Relaxed structures: P63/m Si3N4(0001) on Fm-3m Li2Se(111)

1 cell of Si3N4(0001) on 3 of Li2Se(111), with [2-1-10] along [1-21]; the film is strained by −4.0% and −4.0% in the plane and +2.2% along its normal. The learned potential PET-MAD placed the film on the substrate, for up to three pairs of terminations. DFT then relaxed up to 6 Å on each side of the interface, with the rest of the substrate held and the rest of the film rigid, and the same atoms of each slab alone.

The interface (36 Li, 52 N, 18 Se and 39 Si atoms), relaxed in r2SCAN+rVV10:
145
Lattice="0 7.292 0 -6.3151 -3.646 0 0 0 51.2" pbc="T T F"
Li -6.313 -3.645 6.628
Li -4.208 0.001 6.628
Li -2.103 3.648 6.628
Se -6.314 1.215 7.302
Se -2.104 1.215 7.302
Se -4.209 4.861 7.302
Li -6.311 -1.211 8.198
Li -2.101 -1.211 8.198
Li -4.206 2.435 8.198
Li -2.106 1.214 9.89
Li -4.211 4.86 9.89
Li -0.001 4.86 9.89
Se -2.108 -1.216 10.762
Se -4.213 2.43 10.762
Se -0.003 2.43 10.762
Li -4.21 0 11.603
Li 0 0 11.603
Li -2.105 3.646 11.603
Li -2.105 -1.215 13.322
Li -4.21 2.431 13.322
Li 0 2.431 13.322
Se -4.21 0 14.181
Se 0 0 14.181
Se -2.105 3.646 14.181
Li -4.21 -2.431 15.041
Li -2.105 1.215 15.041
Li 0 4.861 15.041
Li -4.21 0 16.759
Li 0 0 16.759
Li -2.105 3.646 16.759
Se -4.21 -2.431 17.619
Se -2.105 1.215 17.619
Se 0 4.861 17.619
Li -2.105 -1.215 18.478
Li -4.21 2.431 18.478
Li 0 2.431 18.478
Li -4.21 -2.431 20.197
Li -2.105 1.215 20.197
Li 0 4.861 20.197
Se -6.267 -1.243 21.087
Se -2.154 -1.242 21.087
Se -4.21 2.486 21.087
Li -4.228 0.107 21.851
Li -2.005 3.608 21.851
Li -0.083 7.225 21.852
Li -4.207 -2.425 23.212
Se -6.252 -3.398 24.405
Se -4.027 -0.169 24.405
Se -2.342 3.583 24.405
Li -4.421 2.171 24.496
Li -0.12 2.753 24.497
Li -1.766 6.03 24.497
Li -2.105 1.222 25.615
N -4.207 -2.425 26.517
Si -4.784 -0.853 26.535
N -4.511 2.11 26.512
N -0.127 2.863 26.512
Si -5.28 3.581 26.535
Si -2.557 4.58 26.536
N -1.667 5.982 26.512
Li -6.312 1.221 26.86
N -2.102 1.221 27.685
Si -1.512 -0.376 27.91
Si -3.78 1.508 27.91
Si -1.013 2.531 27.91
N -4.29 -0.118 28.009
N -6.164 3.642 28.009
N -2.167 3.785 28.009
N -4.255 2.183 29.433
N -0.192 2.605 29.434
N -1.857 6.167 29.434
N -4.206 -2.425 29.476
Si -4.815 -0.865 29.459
Si -5.254 3.56 29.459
Si -2.551 4.614 29.46
Si -1.481 -0.347 30.919
N -4.428 -0.091 30.936
N -2.102 1.221 30.87
Si -3.77 1.467 30.919
Si -1.054 2.542 30.919
N -6.117 3.51 30.937
N -2.074 3.891 30.937
N -4.205 -2.424 32.411
Si -4.829 -0.863 32.409
N -4.236 2.192 32.41
N -0.194 2.584 32.411
Si -5.248 3.549 32.41
Si -2.541 4.624 32.41
N -1.876 6.18 32.411
Si -1.48 -0.341 33.895
N -4.437 -0.089 33.893
N -2.102 1.221 33.896
Si -3.766 1.464 33.894
Si -1.06 2.54 33.894
N -6.115 3.503 33.893
N -2.069 3.898 33.894
N -4.205 -2.424 35.378
Si -4.829 -0.863 35.377
N -4.236 2.192 35.377
N -0.194 2.584 35.378
Si -5.248 3.549 35.377
Si -2.541 4.624 35.378
N -1.876 6.18 35.378
Si -1.48 -0.341 36.862
N -4.437 -0.089 36.86
N -2.102 1.221 36.863
Si -3.766 1.464 36.861
Si -1.06 2.54 36.861
N -6.115 3.503 36.861
N -2.069 3.898 36.861
N -4.205 -2.424 38.345
Si -4.829 -0.863 38.344
N -4.236 2.192 38.344
N -0.194 2.584 38.345
Si -5.248 3.549 38.344
Si -2.541 4.624 38.345
N -1.876 6.18 38.346
Si -1.472 -0.338 39.836
N -4.424 -0.101 39.814
N -2.102 1.222 39.84
Si -3.768 1.457 39.835
Si -1.066 2.546 39.835
N -6.11 3.52 39.815
N -2.087 3.893 39.816
N -4.207 -2.424 41.249
Si -4.867 -0.875 41.267
N -4.289 2.113 41.341
N -0.237 2.67 41.339
Si -5.22 3.522 41.27
Si -2.535 4.664 41.269
N -1.779 6.173 41.34
N -4.317 -0.237 42.772
N -2.102 1.221 42.807
N -6.047 3.681 42.774
N -2.259 3.87 42.773
Si -1.414 -0.315 42.874
Si -3.776 1.393 42.874
Si -1.116 2.587 42.873
Si -5.053 -0.999 44.08
Si -5.016 3.423 44.079
Si -2.547 4.885 44.084
N -4.287 2.027 44.344
N -0.313 2.716 44.344
N -1.71 6.221 44.345
N -4.207 -2.424 44.601

The strained slab of P63/m Si3N4(0001) alone (52 N and 39 Si atoms), relaxed in r2SCAN+rVV10:
91
Lattice="0 7.292 0 -6.3151 -3.646 0 0 0 32" pbc="T T F"
N -4.206 -2.425 6.756
N -4.296 2.036 7.029
N -0.298 2.716 7.03
N -1.708 6.205 7.029
Si -5.037 -0.994 7.279
Si -5.03 3.433 7.279
Si -2.552 4.872 7.279
Si -1.414 -0.318 8.497
N -2.101 1.221 8.545
Si -3.778 1.396 8.498
Si -1.112 2.586 8.498
N -4.327 -0.23 8.599
N -6.046 3.665 8.599
N -2.244 3.875 8.599
N -4.28 2.119 10.032
N -0.234 2.659 10.032
N -1.789 6.178 10.033
N -4.206 -2.425 10.12
Si -4.864 -0.877 10.103
Si -5.218 3.524 10.103
Si -2.537 4.663 10.103
Si -1.472 -0.339 11.538
N -2.101 1.221 11.538
Si -3.767 1.457 11.538
Si -1.063 2.546 11.538
N -4.421 -0.103 11.559
N -6.109 3.521 11.559
N -2.087 3.893 11.559
N -4.204 -2.424 13.033
Si -4.828 -0.863 13.032
N -4.235 2.192 13.032
N -0.193 2.584 13.033
Si -5.247 3.549 13.032
Si -2.54 4.625 13.033
N -1.875 6.18 13.034
Si -1.479 -0.34 14.517
N -4.436 -0.089 14.515
N -2.101 1.221 14.518
Si -3.765 1.464 14.516
Si -1.059 2.54 14.517
N -6.114 3.503 14.516
N -2.068 3.898 14.516
N -4.204 -2.424 16
Si -4.828 -0.863 15.999
N -4.235 2.192 16
N -0.193 2.584 16
Si -5.247 3.549 15.999
Si -2.54 4.625 16
N -1.875 6.18 16.001
Si -1.479 -0.34 17.484
N -4.436 -0.089 17.483
N -2.101 1.221 17.485
Si -3.765 1.464 17.483
Si -1.059 2.54 17.484
N -6.114 3.503 17.483
N -2.068 3.898 17.484
N -4.204 -2.424 18.968
Si -4.828 -0.863 18.966
N -4.235 2.192 18.967
N -0.193 2.584 18.968
Si -5.247 3.549 18.966
Si -2.54 4.625 18.967
N -1.875 6.18 18.968
N -4.423 -0.101 20.437
N -6.109 3.52 20.437
N -2.087 3.893 20.438
Si -1.471 -0.338 20.458
N -2.101 1.222 20.462
Si -3.767 1.458 20.458
Si -1.065 2.546 20.458
N -4.206 -2.424 21.872
Si -4.865 -0.875 21.89
Si -5.219 3.522 21.892
Si -2.534 4.664 21.892
N -4.288 2.113 21.963
N -0.236 2.67 21.962
N -1.778 6.173 21.963
N -4.316 -0.237 23.394
N -2.101 1.221 23.429
N -6.046 3.681 23.396
N -2.257 3.87 23.396
Si -1.413 -0.315 23.497
Si -3.775 1.393 23.496
Si -1.115 2.587 23.495
Si -5.052 -0.999 24.703
Si -5.015 3.423 24.701
Si -2.546 4.885 24.707
N -4.286 2.027 24.966
N -0.312 2.716 24.966
N -1.709 6.221 24.967
N -4.206 -2.424 25.224
